Relaxed surfaces of Sn4Sb (P-3m1)

Miller indices refer to the conventional cell with roughly a = 4.5 Å, c = 20.0 Å. A slab's termination, or an adsorbate's site, needn't be the most stable one. Unless it was free, the lattice is the bulk crystal's, which may come from another functional.

A (0001) slab (2 Sb and 8 Sn atoms), relaxed in r2SCAN:
10
Lattice="4.5783 0 0 -2.2891 3.9649 0 0 0 31.0143" pbc="T T F"
Sb 0 2.643 7.138
Sn 0 0 8.372
Sn 0 0 11.209
Sn 2.289 1.322 12.179
Sn 2.289 1.322 15.018
Sn 0 2.643 15.996
Sn 0 2.643 18.835
Sn 0 0 19.805
Sn 0 0 22.643
Sb 2.289 1.322 23.876
